Relaxed structures: Im-3m V(100) on P21/c ZrO2(110)

9 cells of V(100) on 2 of ZrO2(110), with [001] along [1-11]; the film is strained by +1.4% and −4.4% in the plane and +1.7% along its normal. The learned potential PET-MAD placed the film on the substrate, for up to three pairs of terminations. DFT then relaxed up to 6 Å on each side of the interface, with the rest of the substrate held and the rest of the film rigid, and the same atoms of each slab alone.

The interface (O80V72Zr40), relaxed in r2SCAN+rVV10:
192
Lattice="4.4875 7.2795 0 -6.1488 7.2795 0 0 0 43.2" pbc="T T F"
O -2.538 4.173 7.199
O -3.368 11.453 7.199
O 0.261 4.269 7.254
O -2.236 7.166 7.329
O 3.083 7.166 7.329
O -0.569 11.549 7.254
O -4.844 7.774 7.535
O 0.474 7.774 7.535
Zr 1.434 2.585 7.573
Zr 0.604 9.865 7.573
Zr -3.781 5.926 7.699
Zr 1.537 5.926 7.699
O -0.243 2.266 8.694
O -1.073 9.546 8.694
Zr -1.214 4.085 8.826
Zr -2.045 11.365 8.826
Zr -1.21 7.501 8.98
Zr 4.108 7.501 8.98
O -3.714 9.987 9.223
O 1.604 9.987 9.223
O 0.057 5.817 9.29
O -0.774 13.097 9.29
O -2.624 5.721 9.405
O 2.694 5.721 9.405
O -2.41 7.93 10.754
O 2.908 7.93 10.754
O -5.063 8.019 10.835
O 0.255 8.019 10.835
O -1.221 3.644 10.924
O -2.052 10.924 10.924
Zr -3.875 6.253 11.065
Zr 1.443 6.253 11.065
Zr -3.778 9.68 11.269
Zr 1.54 9.68 11.269
O 1.437 4.216 11.508
O 0.607 11.495 11.508
O -0.305 5.966 12.237
O -1.136 13.246 12.237
Zr -0.359 0.512 12.546
Zr -1.19 7.791 12.546
Zr -0.304 3.964 12.738
Zr -1.135 11.244 12.738
O -2.964 6.591 12.845
O 2.354 6.591 12.845
O -1.732 2.24 13.006
O 0.927 2.185 12.953
O -2.562 9.519 13.006
O 0.097 9.465 12.953
O -1.591 4.419 14.399
O -2.422 11.699 14.399
O 1.068 4.474 14.453
O 0.237 11.753 14.453
O -1.189 7.347 14.561
O 4.129 7.347 14.561
Zr -3.849 9.974 14.667
Zr 1.469 9.974 14.667
Zr -2.963 6.147 14.86
Zr 2.355 6.147 14.86
O -3.848 7.972 15.169
O 1.47 7.972 15.169
O 0.525 2.43 15.875
O -0.305 9.709 15.875
Zr -0.359 4.255 16.184
Zr -1.19 11.535 16.184
Zr -5.623 7.707 16.377
Zr -0.304 7.707 16.377
O -2.134 3.055 16.483
O -2.964 10.335 16.483
O -4.391 5.928 16.591
O 0.927 5.928 16.591
O -1.732 5.983 16.645
O 3.587 5.983 16.645
O -1.591 8.162 18.038
O 3.727 8.162 18.038
O -4.25 8.217 18.091
O 1.068 8.217 18.091
O -0.358 3.811 18.199
O -1.189 11.09 18.199
Zr -3.018 6.438 18.306
Zr 2.3 6.438 18.306
Zr -2.133 2.611 18.498
Zr -2.964 9.89 18.498
O -3.017 4.436 18.807
O 2.301 4.436 18.807
O -4.821 6.162 19.462
O 0.498 6.167 19.485
Zr -5.68 7.998 19.813
Zr -0.364 7.999 19.837
Zr 0.522 4.181 20.01
Zr -0.293 11.444 19.974
O 3.135 6.838 20.134
O -2.186 6.84 20.153
O -0.896 2.464 20.3
O -4.391 9.671 20.263
O -1.741 9.737 20.301
O 0.943 9.659 20.262
O -3.402 4.642 21.65
O -0.787 4.663 21.634
O -1.641 11.938 21.57
O 1.873 4.673 21.738
O -5.637 7.513 21.777
O -0.343 7.578 21.816
Zr -2.143 2.941 21.974
Zr -3.042 10.212 21.956
Zr 3.244 6.361 22.14
Zr -2.11 6.393 22.177
O 2.431 8.235 22.53
O -2.962 8.255 22.562
Zr -0.363 11.722 23.253
O 1.207 2.651 23.412
Zr 0.443 4.568 23.44
O 0.565 9.898 23.398
Zr 0.688 7.809 23.648
Zr -4.745 7.854 23.64
O -1.409 3.587 23.84
O -3.597 6.015 23.788
O -2.194 10.745 23.763
O 1.945 6.061 23.942
O -0.821 6.323 23.897
O -1.634 13.546 23.926
V 3.467 7.136 25.385
V 0.502 2.652 25.533
V -2.079 4.125 25.568
V 0.417 9.74 25.565
V -1.935 11.002 25.632
V -4.536 5.809 25.658
V -0.85 6.732 25.846
V 1.791 5.377 25.901
V -3.024 8.536 25.91
V -5.224 8.072 26.946
V -1.692 2.315 26.959
V 1.233 7.359 27.019
V -0.185 4.753 27.13
V -2.689 6.396 27.238
V -1.267 8.926 27.201
V -3.809 10.527 27.195
V 0.253 11.326 27.212
V -2.27 12.968 27.191
V 3.316 7.73 28.533
V 0.354 2.788 28.585
V 0.774 9.301 28.599
V -2.162 4.388 28.659
V 1.79 5.289 28.678
V -4.746 6.122 28.65
V -0.707 6.864 28.693
V -3.261 8.51 28.682
V -1.801 10.966 28.726
V -1.676 2.424 30.105
V -5.293 8.113 30.139
V -0.2 4.843 30.188
V -2.744 6.48 30.208
V 1.289 7.313 30.157
V -1.247 8.915 30.235
V -3.797 10.531 30.201
V 0.27 11.33 30.156
V -2.309 12.981 30.168
V 0.33 2.844 31.666
V -2.218 4.461 31.666
V 1.826 5.27 31.666
V -4.767 6.079 31.666
V -0.722 6.888 31.666
V 3.321 7.697 31.666
V -3.271 8.505 31.666
V 0.773 9.314 31.666
V -1.775 10.932 31.666
V -1.693 2.437 33.208
V -0.197 4.863 33.208
V -2.745 6.481 33.208
V 1.299 7.29 33.208
V -5.293 8.099 33.208
V -1.249 8.907 33.208
V -3.798 10.525 33.208
V 0.246 11.334 33.208
V -2.302 12.952 33.208
V 0.328 2.837 34.725
V -2.22 4.455 34.725
V 1.824 5.264 34.725
V -4.768 6.073 34.725
V -0.724 6.882 34.725
V 3.32 7.691 34.725
V -3.272 8.499 34.725
V 0.772 9.308 34.725
V -1.776 10.926 34.725
V -1.696 2.43 36.099
V -0.2 4.857 36.099
V -2.748 6.474 36.099
V 1.296 7.283 36.099
V -5.297 8.092 36.099
V -1.253 8.901 36.099
V -3.801 10.519 36.099
V 0.243 11.327 36.099
V -2.305 12.945 36.099

The strained slab of Im-3m V(100) alone (V72), relaxed in r2SCAN+rVV10:
72
Lattice="4.4875 7.2795 0 -6.1488 7.2795 0 0 0 24" pbc="T T F"
V 0.21 2.787 6.835
V -2.338 4.405 6.835
V 1.706 5.214 6.835
V -4.886 6.022 6.835
V -0.842 6.831 6.835
V 3.202 7.64 6.835
V -3.391 8.449 6.835
V 0.653 9.258 6.835
V -1.895 10.876 6.835
V -1.809 2.388 8.193
V -0.313 4.814 8.193
V -2.861 6.432 8.193
V 1.183 7.241 8.193
V -5.41 8.05 8.193
V -1.366 8.858 8.193
V -3.914 10.476 8.193
V 0.13 11.285 8.193
V -2.418 12.903 8.193
V 0.215 2.795 9.693
V -2.333 4.412 9.693
V 1.711 5.221 9.693
V -4.882 6.03 9.693
V -0.837 6.839 9.693
V 3.206 7.648 9.693
V -3.386 8.457 9.693
V 0.658 9.265 9.693
V -1.89 10.883 9.693
V -1.806 2.394 11.249
V -0.31 4.82 11.249
V -2.858 6.438 11.249
V 1.186 7.247 11.249
V -5.406 8.056 11.249
V -1.362 8.864 11.249
V -3.91 10.482 11.249
V 0.134 11.291 11.249
V -2.415 12.909 11.249
V 0.217 2.799 12.736
V -2.331 4.417 12.736
V 1.713 5.226 12.736
V -4.879 6.034 12.736
V -0.835 6.843 12.736
V 3.209 7.652 12.736
V -3.383 8.461 12.736
V 0.661 9.27 12.736
V -1.887 10.887 12.736
V -1.805 2.392 14.278
V -0.31 4.819 14.278
V -2.858 6.436 14.278
V 1.186 7.245 14.278
V -5.406 8.054 14.278
V -1.362 8.863 14.278
V -3.91 10.48 14.278
V 0.134 11.289 14.278
V -2.414 12.907 14.278
V 0.216 2.793 15.795
V -2.332 4.41 15.795
V 1.712 5.219 15.795
V -4.881 6.028 15.795
V -0.837 6.837 15.795
V 3.207 7.646 15.795
V -3.385 8.455 15.795
V 0.659 9.264 15.795
V -1.889 10.881 15.795
V -1.809 2.386 17.169
V -0.313 4.812 17.169
V -2.861 6.43 17.169
V 1.183 7.239 17.169
V -5.409 8.047 17.169
V -1.365 8.856 17.169
V -3.913 10.474 17.169
V 0.131 11.283 17.169
V -2.418 12.9 17.169
